Relaxed structures from a DFT study of Cr on Si's site in SiC (P63mc)

They can include metastable forms and reference structures, such as a clean host or a free molecule. Learned potentials proposed many of the starting structures, and made any amorphous part.

A periodic cell (C200CrSi199, charge +1, net moment 1 μB), relaxed in HSE06:
400
Lattice="15.3638 0 0 -7.6819 13.3055 0 0 0 20.1123" pbc="T T T"
Si 3.072 5.323 -0.002
Si 6.145 5.323 -0.002
Si 4.609 7.983 -0.001
Si -3.073 10.645 -0.002
Si 3.069 10.643 -0.002
Si 6.149 10.643 -0.002
C 3.073 0.001 1.885
C 6.144 0.001 1.885
C -1.539 2.678 1.874
C 1.53 2.663 1.884
C 4.609 2.663 1.884
C 7.688 2.663 1.884
C 10.757 2.678 1.874
C -3.073 5.331 1.886
C -0.001 5.324 1.885
C 3.071 5.321 1.885
C 6.146 5.321 1.885
C 9.219 5.324 1.885
C -4.61 7.986 1.885
C -1.536 7.986 1.885
C 1.537 7.982 1.885
C 4.609 7.983 1.886
C 7.681 7.982 1.885
C -6.145 10.644 1.885
C -3.073 10.646 1.885
C -0.001 10.644 1.885
C 3.072 10.641 1.886
C 6.146 10.642 1.886
C -7.678 13.304 1.884
C 1.532 13.304 1.884
C 4.609 13.285 1.902
Si 0.013 1.758 2.525
Si 3.074 1.772 2.516
Si 6.144 1.772 2.516
Si 9.205 1.758 2.525
Cr 12.291 1.77 2.51
Si 1.537 4.438 2.517
Si 4.609 4.436 2.515
Si 7.681 4.438 2.517
Si -1.541 4.464 2.53
Si 10.759 4.464 2.53
Si -3.073 7.108 2.516
Si -0.001 7.102 2.517
Si 3.073 7.096 2.516
Si 6.145 7.096 2.516
Si 9.219 7.102 2.517
Si -4.608 9.759 2.515
Si -1.538 9.759 2.515
Si 1.531 9.754 2.517
Si 4.609 9.754 2.518
Si 7.687 9.754 2.517
Si -6.137 12.415 2.516
Si -3.073 12.418 2.515
Si -0.009 12.415 2.516
Si 3.046 12.406 2.527
Si 6.172 12.406 2.527
C 0.007 1.772 4.407
C 3.074 1.774 4.406
C 6.144 1.774 4.406
C 9.211 1.772 4.407
C 12.291 1.771 4.399
C -1.535 4.439 4.412
C 1.536 4.436 4.407
C 4.609 4.435 4.406
C 7.682 4.436 4.407
C 10.753 4.439 4.412
C -3.073 7.097 4.407
C -0.001 7.097 4.407
C 3.072 7.096 4.407
C 6.146 7.096 4.407
C 9.219 7.097 4.407
C -4.609 9.758 4.406
C -1.537 9.758 4.406
C 1.534 9.756 4.407
C 4.609 9.756 4.408
C 7.684 9.756 4.407
C -6.144 12.418 4.406
C -3.073 12.419 4.406
C -0.002 12.418 4.406
C 3.066 12.412 4.41
C 6.152 12.412 4.41
Si 3.075 0 5.03
Si 6.143 0 5.03
Si -1.511 2.669 5.026
Si 1.545 2.664 5.031
Si 4.609 2.662 5.029
Si 7.673 2.664 5.031
Si 10.729 2.669 5.026
Si -3.073 5.329 5.037
Si 0.005 5.328 5.034
Si 3.074 5.323 5.03
Si 6.144 5.323 5.03
Si 9.213 5.328 5.034
Si -4.61 7.985 5.031
Si -1.537 7.985 5.031
Si 1.536 7.982 5.031
Si 4.609 7.981 5.03
Si 7.681 7.982 5.031
Si -6.144 10.643 5.031
Si -3.073 10.645 5.03
Si -0.002 10.643 5.031
Si 3.07 10.634 5.033
Si 6.148 10.634 5.033
Si -7.675 13.301 5.036
Si 1.529 13.301 5.036
Si 4.609 13.272 5.027
C 0.001 0 6.915
C 3.073 0 6.914
C 6.145 0 6.914
C 9.217 0 6.915
C 12.291 0.002 6.906
C 1.537 2.661 6.914
C 4.609 2.661 6.914
C 7.681 2.661 6.914
C 10.756 2.66 6.907
C 13.826 2.66 6.907
C -3.073 5.323 6.916
C 0 5.323 6.915
C 3.073 5.322 6.914
C 6.145 5.322 6.914
C 9.217 5.323 6.915
C -4.609 7.984 6.915
C -1.537 7.984 6.915
C 1.536 7.983 6.915
C 4.609 7.983 6.915
C 7.682 7.983 6.915
C -6.145 10.644 6.914
C -3.073 10.645 6.914
C -0.001 10.644 6.914
C 3.072 10.643 6.915
C 6.146 10.643 6.915
Si 1.539 0.887 7.546
Si 4.609 0.887 7.545
Si 7.679 0.887 7.546
Si 10.752 0.886 7.542
Si 13.83 0.886 7.542
Si 0.003 3.55 7.543
Si 3.074 3.549 7.545
Si 6.144 3.549 7.545
Si 9.215 3.55 7.544
Si 12.291 3.55 7.542
Si -1.536 6.211 7.546
Si 1.538 6.21 7.546
Si 4.609 6.209 7.545
Si 7.68 6.21 7.546
Si 10.753 6.211 7.546
Si -3.073 8.871 7.545
Si 0 8.87 7.545
Si 3.072 8.868 7.546
Si 6.145 8.868 7.546
Si 9.218 8.87 7.545
Si -4.609 11.531 7.545
Si -1.537 11.531 7.545
Si 1.535 11.529 7.546
Si 4.609 11.527 7.543
Si 7.683 11.529 7.546
C 1.536 0.887 9.435
C 4.609 0.887 9.435
C 7.681 0.887 9.435
C 10.755 0.887 9.431
C 13.827 0.887 9.431
C -0.001 3.548 9.433
C 3.072 3.548 9.435
C 6.145 3.548 9.435
C 9.219 3.548 9.433
C 12.291 3.548 9.431
C -1.537 6.21 9.435
C 1.536 6.209 9.435
C 4.609 6.209 9.435
C 7.681 6.209 9.435
C 10.754 6.21 9.435
C -3.073 8.871 9.435
C 0 8.87 9.435
C 3.073 8.87 9.435
C 6.145 8.87 9.435
C 9.218 8.87 9.435
C -4.609 11.532 9.435
C -1.537 11.532 9.435
C 1.536 11.531 9.435
C 4.609 11.533 9.432
C 7.682 11.531 9.435
Si 0 0 10.056
Si 3.073 0 10.057
Si 6.145 0 10.057
Si 9.218 0 10.056
Si 12.291 0 10.055
Si -1.537 2.661 10.055
Si 1.537 2.661 10.056
Si 4.609 2.661 10.057
Si 7.681 2.661 10.056
Si 10.755 2.661 10.055
Si -3.073 5.323 10.056
Si 0 5.323 10.056
Si 3.073 5.322 10.057
Si 6.145 5.322 10.057
Si 9.218 5.323 10.056
Si -4.609 7.984 10.057
Si -1.537 7.984 10.057
Si 1.536 7.983 10.057
Si 4.609 7.983 10.058
Si 7.682 7.983 10.057
Si -6.145 10.644 10.057
Si -3.073 10.645 10.057
Si -0.001 10.644 10.057
Si 3.072 10.644 10.056
Si 6.146 10.644 10.056
C -0.001 0 11.941
C 3.072 0 11.942
C 6.145 0 11.942
C 9.218 0 11.941
C 12.291 0 11.94
C -1.537 2.661 11.94
C 1.536 2.662 11.941
C 4.609 2.661 11.942
C 7.682 2.662 11.941
C 10.754 2.661 11.94
C -3.073 5.322 11.941
C 0 5.322 11.941
C 3.073 5.322 11.942
C 6.145 5.322 11.942
C 9.218 5.322 11.941
C -4.61 7.984 11.942
C -1.537 7.984 11.942
C 1.536 7.984 11.943
C 4.609 7.983 11.943
C 7.681 7.984 11.943
C -6.146 10.645 11.942
C -3.073 10.645 11.942
C 0 10.645 11.942
C 3.073 10.645 11.941
C 6.145 10.645 11.941
Si 0 1.774 12.569
Si 3.073 1.774 12.57
Si 6.145 1.774 12.57
Si 9.218 1.774 12.569
Si 12.291 1.774 12.568
Si -1.536 4.436 12.569
Si 1.536 4.436 12.57
Si 4.609 4.435 12.571
Si 7.681 4.436 12.57
Si 10.754 4.436 12.569
Si -3.073 7.097 12.569
Si 0 7.097 12.57
Si 3.073 7.096 12.571
Si 6.145 7.096 12.571
Si 9.218 7.097 12.57
Si -4.609 9.758 12.57
Si -1.537 9.758 12.57
Si 1.536 9.758 12.57
Si 4.609 9.757 12.57
Si 7.682 9.758 12.57
Si -6.146 12.419 12.57
Si -3.073 12.419 12.57
Si -0.001 12.419 12.57
Si 3.072 12.418 12.569
Si 6.145 12.418 12.569
C 0 1.774 14.461
C 3.073 1.774 14.462
C 6.145 1.774 14.462
C 9.218 1.774 14.461
C 12.291 1.774 14.461
C -1.537 4.436 14.461
C 1.536 4.436 14.462
C 4.609 4.436 14.463
C 7.682 4.436 14.462
C 10.754 4.436 14.461
C -3.073 7.097 14.461
C 0 7.097 14.462
C 3.073 7.097 14.463
C 6.145 7.097 14.463
C 9.218 7.097 14.462
C -4.61 9.758 14.463
C -1.537 9.758 14.463
C 1.537 9.758 14.463
C 4.609 9.758 14.463
C 7.681 9.758 14.463
C -6.146 12.419 14.462
C -3.073 12.419 14.462
C -0.001 12.419 14.462
C 3.072 12.419 14.462
C 6.145 12.419 14.462
Si 0.001 0 15.08
Si 3.073 0 15.082
Si 6.145 0 15.082
Si 9.217 0 15.08
Si 12.291 0 15.078
Si -1.536 2.661 15.078
Si 1.537 2.662 15.081
Si 4.609 2.662 15.082
Si 7.681 2.662 15.081
Si 10.754 2.661 15.078
Si -3.073 5.324 15.079
Si 0 5.323 15.081
Si 3.073 5.323 15.082
Si 6.145 5.323 15.082
Si 9.218 5.323 15.081
Si -4.61 7.984 15.082
Si -1.537 7.984 15.082
Si 1.536 7.984 15.083
Si 4.609 7.983 15.083
Si 7.681 7.984 15.083
Si -6.146 10.645 15.082
Si -3.073 10.645 15.082
Si 0 10.645 15.082
Si 3.073 10.644 15.082
Si 6.145 10.644 15.082
C 0.001 0 16.968
C 3.073 0 16.969
C 6.145 0 16.969
C 9.217 0 16.968
C 12.291 0 16.968
C -1.536 2.661 16.967
C 1.536 2.661 16.969
C 4.609 2.662 16.97
C 7.681 2.661 16.969
C 10.754 2.661 16.967
C -3.073 5.324 16.967
C 0 5.323 16.969
C 3.072 5.323 16.97
C 6.145 5.323 16.97
C 9.218 5.323 16.969
C -4.609 7.984 16.97
C -1.537 7.984 16.97
C 1.536 7.984 16.97
C 4.609 7.984 16.97
C 7.682 7.984 16.97
C -6.146 10.645 16.97
C -3.073 10.645 16.97
C 0 10.645 16.97
C 3.073 10.645 16.972
C 6.145 10.645 16.972
Si 1.537 0.887 17.595
Si 4.609 0.887 17.596
Si 7.68 0.887 17.595
Si 10.752 0.885 17.587
Si 13.829 0.885 17.587
Si 0.001 3.55 17.591
Si 3.073 3.549 17.596
Si 6.145 3.549 17.596
Si 9.217 3.55 17.591
Si 12.291 3.552 17.585
Si -1.536 6.211 17.595
Si 1.537 6.21 17.596
Si 4.609 6.209 17.597
Si 7.681 6.21 17.596
Si 10.754 6.211 17.595
Si -3.073 8.871 17.597
Si 0 8.871 17.597
Si 3.073 8.87 17.597
Si 6.145 8.87 17.597
Si 9.218 8.871 17.597
Si -4.609 11.532 17.597
Si -1.537 11.532 17.597
Si 1.535 11.531 17.596
Si 4.609 11.532 17.594
Si 7.683 11.531 17.596
C 1.536 0.887 19.49
C 4.609 0.888 19.49
C 7.682 0.887 19.49
C 10.753 0.885 19.486
C 13.829 0.885 19.486
C -0.001 3.549 19.489
C 3.071 3.548 19.491
C 6.146 3.548 19.491
C 9.219 3.549 19.489
C 12.291 3.552 19.481
C -1.537 6.21 19.49
C 1.536 6.209 19.491
C 4.609 6.209 19.491
C 7.682 6.209 19.491
C 10.755 6.21 19.49
C -3.073 8.871 19.49
C 0 8.871 19.49
C 3.073 8.871 19.491
C 6.145 8.871 19.491
C 9.218 8.871 19.49
C -4.609 11.532 19.49
C -1.537 11.532 19.49
C 1.536 11.532 19.491
C 4.609 11.534 19.497
C 7.682 11.532 19.491
Si 3.074 0 20.109
Si 6.144 0 20.109
Si 12.291 0.008 20.087
Si 1.537 2.66 20.107
Si 4.609 2.661 20.109
Si 7.681 2.66 20.107
Si 10.758 2.66 20.077
Si 13.824 2.66 20.077
Si -3.073 5.329 20.107
Si -0.001 5.326 20.109
Si 9.219 5.326 20.109
Si -4.609 7.986 20.11
Si -1.537 7.986 20.11
Si 1.536 7.984 20.11
Si 7.682 7.984 20.11
Si -6.144 10.644 20.11
Si -0.002 10.644 20.11
Si -7.677 13.303 20.106
Si 1.531 13.303 20.106

A periodic cell (C200CrSi199, net moment 2 μB), relaxed in HSE06:
400
Lattice="15.3638 0 0 -7.6819 13.3055 0 0 0 20.1123" pbc="T T T"
Si 0 0 -0.002
Si 3.073 0 -0.002
Si 6.145 0 -0.002
Si 9.218 0 -0.001
Si 12.291 0 -0.001
Si -1.537 2.661 -0.001
Si 1.536 2.661 -0.002
Si 4.609 2.661 -0.002
Si 7.682 2.661 -0.001
Si 10.754 2.661 -0.001
Si -3.073 5.322 -0.001
Si 0 5.322 -0.001
Si 3.073 5.323 -0.002
Si 6.146 5.322 -0.001
Si 9.218 5.322 -0.001
Si -4.609 7.983 -0.001
Si -1.537 7.983 -0.001
Si 1.536 7.983 -0.001
Si 4.609 7.983 -0.001
Si 7.682 7.983 -0.001
Si -6.146 10.645 -0.002
Si -3.073 10.645 -0.002
Si 0 10.644 -0.002
Si 3.073 10.645 -0.001
Si 6.145 10.644 -0.002
C 0 0 1.885
C 3.073 0 1.885
C 6.145 0 1.885
C 9.218 0 1.885
C 12.291 0 1.885
C -1.537 2.661 1.885
C 1.536 2.661 1.885
C 4.609 2.661 1.885
C 7.682 2.661 1.885
C 10.754 2.661 1.885
C -3.073 5.322 1.885
C -0.001 5.322 1.885
C 3.073 5.323 1.884
C 6.146 5.323 1.885
C 9.218 5.322 1.885
C -4.609 7.983 1.885
C -1.537 7.983 1.885
C 1.536 7.983 1.885
C 4.609 7.983 1.885
C 7.682 7.983 1.885
C -6.146 10.645 1.885
C -3.073 10.645 1.885
C 0 10.644 1.884
C 3.073 10.645 1.885
C 6.145 10.644 1.884
Si -0.001 1.774 2.513
Si 3.073 1.774 2.513
Si 6.146 1.774 2.513
Si 9.218 1.774 2.514
Si 12.291 1.774 2.514
Si -1.537 4.435 2.514
Si 1.536 4.436 2.512
Si 4.609 4.436 2.512
Si 7.682 4.435 2.514
Si 10.754 4.435 2.514
Si -3.073 7.096 2.514
Si 0 7.096 2.513
Si 3.073 7.097 2.513
Si 6.145 7.096 2.513
Si 9.218 7.096 2.514
Si -4.609 9.757 2.513
Si -1.536 9.757 2.512
Si 1.536 9.757 2.513
Si 4.609 9.757 2.513
Si 7.681 9.757 2.512
Si -6.146 12.419 2.513
Si -3.073 12.419 2.513
Si 0 12.418 2.512
Si 3.073 12.419 2.513
Si 6.145 12.418 2.512
C -0.001 1.774 4.404
C 3.073 1.774 4.405
C 6.146 1.774 4.404
C 9.218 1.774 4.406
C 12.291 1.774 4.406
C -1.537 4.435 4.406
C 1.536 4.437 4.403
C 4.609 4.437 4.403
C 7.682 4.435 4.406
C 10.754 4.435 4.406
C -3.073 7.096 4.406
C 0 7.097 4.405
C 3.073 7.097 4.405
C 6.145 7.097 4.405
C 9.218 7.096 4.406
C -4.609 9.757 4.404
C -1.535 9.757 4.403
C 1.537 9.757 4.405
C 4.609 9.757 4.405
C 7.68 9.757 4.403
C -6.146 12.419 4.405
C -3.073 12.419 4.405
C 0.001 12.418 4.403
C 3.073 12.418 4.405
C 6.144 12.418 4.403
Si 3.073 0 5.027
Si 6.147 -0.001 5.023
Si 9.219 0 5.026
Si 12.29 0 5.026
Si 15.362 -0.001 5.023
Si -1.537 2.661 5.027
Si 1.536 2.663 5.023
Si 4.609 2.664 5.023
Si 7.682 2.661 5.027
Si 10.754 2.661 5.027
Si -3.073 5.322 5.027
Si 0 5.323 5.026
Si 3.073 5.323 5.026
Si 6.145 5.323 5.026
Si 9.218 5.322 5.027
Si -4.609 7.983 5.027
Si -1.536 7.983 5.026
Si 1.536 7.984 5.026
Si 4.609 7.984 5.026
Si 7.681 7.983 5.026
Si -3.071 10.643 5.023
Si 0 10.644 5.026
Si 3.073 10.644 5.026
Si 6.145 10.644 5.026
Si 9.216 10.643 5.023
C 3.073 0 6.922
C 9.219 0 6.912
C 12.29 0 6.912
C -1.537 2.661 6.914
C 1.536 2.666 6.907
C 4.609 2.666 6.907
C 7.682 2.661 6.914
C 10.754 2.661 6.913
C -3.073 5.322 6.913
C 0 5.323 6.912
C 3.073 5.323 6.912
C 6.145 5.323 6.912
C 9.218 5.322 6.913
C -4.609 7.984 6.914
C -1.536 7.983 6.912
C 1.536 7.984 6.912
C 4.609 7.984 6.912
C 7.681 7.983 6.912
C -3.069 10.642 6.907
C 0.001 10.644 6.912
C 3.073 10.644 6.912
C 6.145 10.644 6.912
C 9.214 10.642 6.907
C -1.532 13.304 6.907
C 7.677 13.304 6.907
Si 1.525 0.894 7.532
Si 4.62 0.894 7.532
Si 7.684 0.887 7.542
Si 10.754 0.887 7.541
Si 13.825 0.887 7.542
Si 3.073 3.55 7.54
Si 9.218 3.548 7.542
Si 12.291 3.548 7.542
Si -0.001 3.55 7.542
Si 6.146 3.55 7.541
Si -1.536 6.21 7.541
Si 1.536 6.21 7.541
Si 4.609 6.21 7.541
Si 7.681 6.21 7.541
Si 10.754 6.209 7.542
Si -3.071 8.869 7.542
Si 0 8.87 7.541
Si 3.073 8.871 7.542
Si 6.145 8.87 7.541
Si 9.216 8.869 7.542
Si -4.609 11.519 7.532
Si -1.535 11.531 7.54
Si 1.537 11.531 7.541
Si 4.608 11.531 7.541
Si 7.681 11.531 7.54
C 1.476 0.922 9.411
C 4.669 0.922 9.411
C 7.693 0.887 9.434
C 10.754 0.888 9.433
C 13.816 0.887 9.434
C 9.219 3.549 9.434
C 12.29 3.549 9.434
C -0.005 3.558 9.434
C 3.073 3.553 9.433
C 6.151 3.558 9.434
C -1.537 6.209 9.433
C 1.536 6.211 9.434
C 4.609 6.211 9.434
C 7.682 6.209 9.433
C 10.754 6.209 9.434
C -3.067 8.861 9.434
C 0.001 8.869 9.434
C 3.073 8.871 9.434
C 6.144 8.869 9.434
C 9.212 8.861 9.434
C -4.609 11.462 9.411
C -1.532 11.529 9.433
C 1.538 11.531 9.434
C 4.607 11.531 9.434
C 7.677 11.529 9.433
Cr 3.073 0 10.019
Si 9.223 -0.001 10.056
Si 12.286 -0.001 10.056
Si -1.538 2.662 10.055
Si 1.533 2.675 10.06
Si 4.612 2.675 10.06
Si 7.683 2.662 10.055
Si 10.754 2.661 10.055
Si -3.073 5.322 10.055
Si -0.001 5.327 10.056
Si 3.073 5.326 10.055
Si 6.146 5.327 10.056
Si 9.218 5.322 10.055
Si -4.609 7.982 10.055
Si -1.533 7.98 10.056
Si 1.537 7.984 10.056
Si 4.608 7.984 10.056
Si 7.678 7.98 10.056
Si -3.063 10.635 10.06
Si 0.003 10.643 10.055
Si 3.073 10.644 10.056
Si 6.142 10.643 10.055
Si 9.208 10.635 10.06
Si -1.523 13.302 10.06
Si 7.668 13.302 10.06
C 6.15 -0.001 11.944
C 9.22 -0.001 11.943
C 12.289 -0.001 11.943
C 15.359 -0.001 11.944
C -1.537 2.661 11.941
C 1.535 2.666 11.944
C 4.61 2.666 11.944
C 7.682 2.661 11.941
C 10.754 2.661 11.941
C -3.073 5.322 11.941
C 0 5.324 11.943
C 3.073 5.323 11.942
C 6.145 5.324 11.943
C 9.218 5.322 11.941
C -4.609 7.983 11.941
C -1.535 7.982 11.943
C 1.536 7.984 11.942
C 4.609 7.984 11.942
C 7.68 7.982 11.943
C -3.07 10.641 11.944
C 0.001 10.644 11.942
C 3.073 10.644 11.942
C 6.144 10.644 11.942
C 9.215 10.641 11.944
C 3.073 0 11.98
Si 0 1.774 12.57
Si 3.073 1.78 12.571
Si 6.146 1.774 12.57
Si 9.218 1.774 12.57
Si 12.291 1.774 12.57
Si -1.537 4.436 12.57
Si 1.535 4.438 12.573
Si 4.61 4.438 12.573
Si 7.682 4.436 12.57
Si 10.754 4.435 12.57
Si -3.073 7.096 12.57
Si 0 7.097 12.572
Si 3.073 7.097 12.571
Si 6.145 7.097 12.572
Si 9.218 7.096 12.57
Si -4.609 9.757 12.571
Si -1.535 9.755 12.573
Si 1.537 9.757 12.571
Si 4.608 9.757 12.571
Si 7.68 9.755 12.573
Si -6.151 12.416 12.571
Si -3.068 12.416 12.571
Si 0.003 12.418 12.573
Si 3.073 12.418 12.572
Si 6.142 12.418 12.573
C 0 1.774 14.463
C 3.073 1.778 14.466
C 6.145 1.774 14.463
C 9.218 1.774 14.462
C 12.291 1.774 14.462
C -1.537 4.435 14.462
C 1.536 4.437 14.464
C 4.609 4.437 14.464
C 7.682 4.435 14.462
C 10.754 4.435 14.462
C -3.073 7.096 14.462
C 0 7.097 14.463
C 3.073 7.097 14.463
C 6.145 7.097 14.463
C 9.218 7.096 14.462
C -4.609 9.758 14.463
C -1.535 9.757 14.464
C 1.536 9.757 14.463
C 4.609 9.757 14.463
C 7.681 9.757 14.464
C -6.149 12.417 14.466
C -3.069 12.417 14.466
C 0.001 12.418 14.464
C 3.073 12.418 14.463
C 6.144 12.418 14.464
Si 3.073 0 15.08
Si 6.147 0 15.085
Si 9.219 0 15.084
Si 12.29 0 15.084
Si 15.362 0 15.085
Si -1.537 2.661 15.083
Si 1.536 2.663 15.085
Si 4.609 2.663 15.085
Si 7.682 2.661 15.083
Si 10.754 2.661 15.083
Si -3.073 5.322 15.083
Si 0 5.323 15.084
Si 3.073 5.323 15.085
Si 6.146 5.323 15.084
Si 9.218 5.322 15.083
Si -4.609 7.984 15.083
Si -1.536 7.983 15.084
Si 1.536 7.984 15.084
Si 4.609 7.984 15.084
Si 7.681 7.983 15.084
Si -3.072 10.644 15.085
Si 0 10.644 15.085
Si 3.073 10.644 15.084
Si 6.145 10.644 15.085
Si 9.217 10.644 15.085
C -0.001 0 16.971
C 3.073 0 16.968
C 6.146 0 16.971
C 9.218 0 16.97
C 12.291 0 16.97
C -1.537 2.661 16.97
C 1.536 2.662 16.971
C 4.609 2.662 16.971
C 7.682 2.661 16.97
C 10.754 2.661 16.969
C -3.073 5.322 16.969
C -0.001 5.322 16.97
C 3.073 5.323 16.97
C 6.146 5.322 16.97
C 9.218 5.322 16.969
C -4.609 7.983 16.97
C -1.537 7.983 16.97
C 1.536 7.983 16.97
C 4.609 7.983 16.97
C 7.682 7.983 16.97
C -6.146 10.644 16.971
C -3.073 10.644 16.971
C 0 10.644 16.97
C 3.073 10.645 16.97
C 6.145 10.644 16.97
Si 1.536 0.887 17.598
Si 4.609 0.887 17.598
Si 7.682 0.887 17.599
Si 10.754 0.887 17.598
Si 13.827 0.887 17.599
Si -0.001 3.548 17.599
Si 3.073 3.548 17.598
Si 6.146 3.548 17.599
Si 9.218 3.548 17.598
Si 12.291 3.548 17.598
Si -1.537 6.209 17.598
Si 1.536 6.209 17.598
Si 4.609 6.209 17.598
Si 7.682 6.209 17.598
Si 10.754 6.209 17.598
Si -3.073 8.87 17.599
Si 0 8.87 17.598
Si 3.073 8.871 17.598
Si 6.145 8.87 17.598
Si 9.218 8.87 17.599
Si -4.609 11.532 17.598
Si -1.537 11.532 17.598
Si 1.536 11.532 17.598
Si 4.609 11.532 17.598
Si 7.682 11.532 17.598
C 1.536 0.887 19.49
C 4.609 0.887 19.49
C 7.682 0.887 19.49
C 10.754 0.888 19.49
C 13.827 0.887 19.49
C 0 3.548 19.49
C 3.073 3.548 19.49
C 6.146 3.548 19.49
C 9.218 3.548 19.49
C 12.291 3.548 19.49
C -1.537 6.209 19.49
C 1.536 6.209 19.49
C 4.609 6.209 19.49
C 7.682 6.209 19.49
C 10.754 6.209 19.49
C -3.073 8.87 19.49
C 0 8.87 19.49
C 3.073 8.871 19.49
C 6.145 8.87 19.49
C 9.218 8.87 19.49
C -4.609 11.532 19.49
C -1.537 11.532 19.49
C 1.536 11.532 19.49
C 4.609 11.532 19.49
C 7.682 11.532 19.49
